Relaxed crystal structures

LuRhF6 (R-3), relaxed in r2SCAN:
{"group": "R-3", "cell": {"a": 5.238, "c": 14.408}, "sites": [["Lu", "3a", 0, 0, 0], ["Rh", "3b", 0, 0, 0.5], ["F", "18f", 0.0169, 0.3736, 0.2473]]}

NbIO6 (R-3), relaxed in r2SCAN:
{"group": "R-3", "cell": {"a": 5.104, "c": 13.201}, "sites": [["I", "3a", 0, 0, 0], ["Nb", "3b", 0, 0, 0.5], ["O", "18f", -0.0114, 0.3907, 0.252]]}

AlH3 (R-3c), relaxed in r2SCAN:
{"group": "R-3c", "cell": {"a": 4.434, "c": 11.76}, "sites": [["Al", "6b", 0, 0, 0], ["H", "18e", 0.6271, 0, 0.25]]}

GaAlH6 (R-3), relaxed in r2SCAN:
{"group": "R-3", "cell": {"a": 4.468, "c": 11.832}, "sites": [["Ga", "3a", 0, 0, 0], ["Al", "3b", 0, 0, 0.5], ["H", "18f", -0.0001, 0.3713, 0.25]]}

SrTh(O2)3 (Pm-3), relaxed in r2SCAN:
{"group": "Pm-3", "cell": {"a": 4.674}, "sites": [["Sr", "1a", 0, 0, 0], ["Th", "1b", 0.5, 0.5, 0.5], ["O", "6f", 0.3409, 0, 0.5]]}

PaIO6 (R-3), relaxed in PBEsol:
{"group": "R-3", "cell": {"a": 5.575, "c": 13.918}, "sites": [["I", "3a", 0, 0, 0], ["Pa", "3b", 0, 0, 0.5], ["O", "18f", -0.0223, 0.4312, 0.2554]]}

PaIO6 (R-3), relaxed in r2SCAN:
{"group": "R-3", "cell": {"a": 5.491, "c": 13.95}, "sites": [["I", "3a", 0, 0, 0], ["Pa", "3b", 0, 0, 0.5], ["O", "18f", -0.0255, 0.4096, 0.256]]}

UTeO6 (R-3), relaxed in r2SCAN:
{"group": "R-3", "cell": {"a": 5.399, "c": 13.81}, "sites": [["Te", "3a", 0, 0, 0], ["U", "3b", 0, 0, 0.5], ["O", "18f", -0.0138, 0.4077, 0.2533]]}

CoAlH6 (R-3), relaxed in PBEsol:
{"group": "R-3", "cell": {"a": 4.038, "c": 10.685}, "sites": [["Co", "3a", 0, 0, 0], ["Al", "3b", 0, 0, 0.5], ["H", "18f", -0.0361, 0.2968, 0.2568]]}

La2(O2)3 (Pm-3), relaxed in r2SCAN:
{"group": "Pm-3", "cell": {"a": 4.668}, "sites": [["La", "1a", 0, 0, 0], ["La", "1b", 0.5, 0.5, 0.5], ["O", "6f", 0.1602, 0, 0.5]]}

PaNpO6 (Fm-3m), relaxed in PBEsol:
{"group": "Fm-3m", "cell": {"a": 8.299}, "sites": [["Pa", "4a", 0, 0, 0], ["Np", "4b", 0.5, 0.5, 0.5], ["O", "24e", 0.259, 0, 0]]}

NpSbO6 (R-3), relaxed in PBEsol:
{"group": "R-3", "cell": {"a": 5.378, "c": 13.768}, "sites": [["Np", "3a", 0, 0, 0], ["Sb", "3b", 0, 0, 0.5], ["O", "18f", 0.0012, 0.4096, 0.2497]]}

ScAlH6 (R-3), relaxed in r2SCAN:
{"group": "R-3", "cell": {"a": 4.545, "c": 12.906}, "sites": [["Sc", "3a", 0, 0, 0], ["Al", "3b", 0, 0, 0.5], ["H", "18f", 0.0269, 0.361, 0.2441]]}

MgSiH6 (R-3), relaxed in r2SCAN:
{"group": "R-3", "cell": {"a": 4.433, "c": 12.027}, "sites": [["Mg", "3a", 0, 0, 0], ["Si", "3b", 0, 0, 0.5], ["H", "18f", 0.0381, 0.3776, 0.2418]]}

MgSiH6 (R-3), relaxed in PBEsol:
{"group": "R-3", "cell": {"a": 4.343, "c": 12.01}, "sites": [["Mg", "3a", 0, 0, 0], ["Si", "3b", 0, 0, 0.5], ["H", "18f", 0.0401, 0.3553, 0.2423]]}
